Relaxed crystal structures

ScZrTi2As2 (I4mm), relaxed in r2SCAN:
{"group": "I4mm", "cell": {"a": 3.799, "c": 14.786}, "sites": [["Sc", "2a", 0, 0, 0], ["Zr", "2a", 0, 0, 0.3566], ["Ti", "4b", 0, 0.5, 0.1793], ["As", "2a", 0, 0, 0.5476], ["As", "2a", 0, 0, 0.8103]]}

Sc3Mg2Zr (P4/mmm), relaxed in r2SCAN:
{"group": "P4/mmm", "cell": {"a": 3.28, "c": 13.208}, "sites": [["Sc", "1a", 0, 0, 0], ["Sc", "2g", 0, 0, 0.3356], ["Mg", "2h", 0.5, 0.5, 0.1648], ["Zr", "1d", 0.5, 0.5, 0.5]]}

Sc2Zr3N4 (P-3m1), relaxed in r2SCAN:
{"group": "P-3m1", "cell": {"a": 3.241, "c": 13.252}, "sites": [["Zr", "2d", "1/3", "2/3", 0.1999], ["Zr", "1a", 0, 0, 0], ["Sc", "2d", "1/3", "2/3", 0.6106], ["N", "2c", 0, 0, 0.3006], ["N", "2d", "1/3", "2/3", 0.9023]]}

Sc2Zr2Co2In5 (Pbam), relaxed in r2SCAN:
{"group": "Pbam", "cell": {"a": 17.803, "b": 7.475, "c": 3.332}, "sites": [["In", "2a", 0, 0, 0], ["Zr", "4g", 0.222, 0.2892, 0], ["Sc", "4g", 0.4151, 0.1537, 0], ["Co", "4h", 0.3063, 0.078, 0.5], ["In", "4h", 0.571, 0.1783, 0.5], ["In", "4h", 0.8439, 0.0377, 0.5]]}
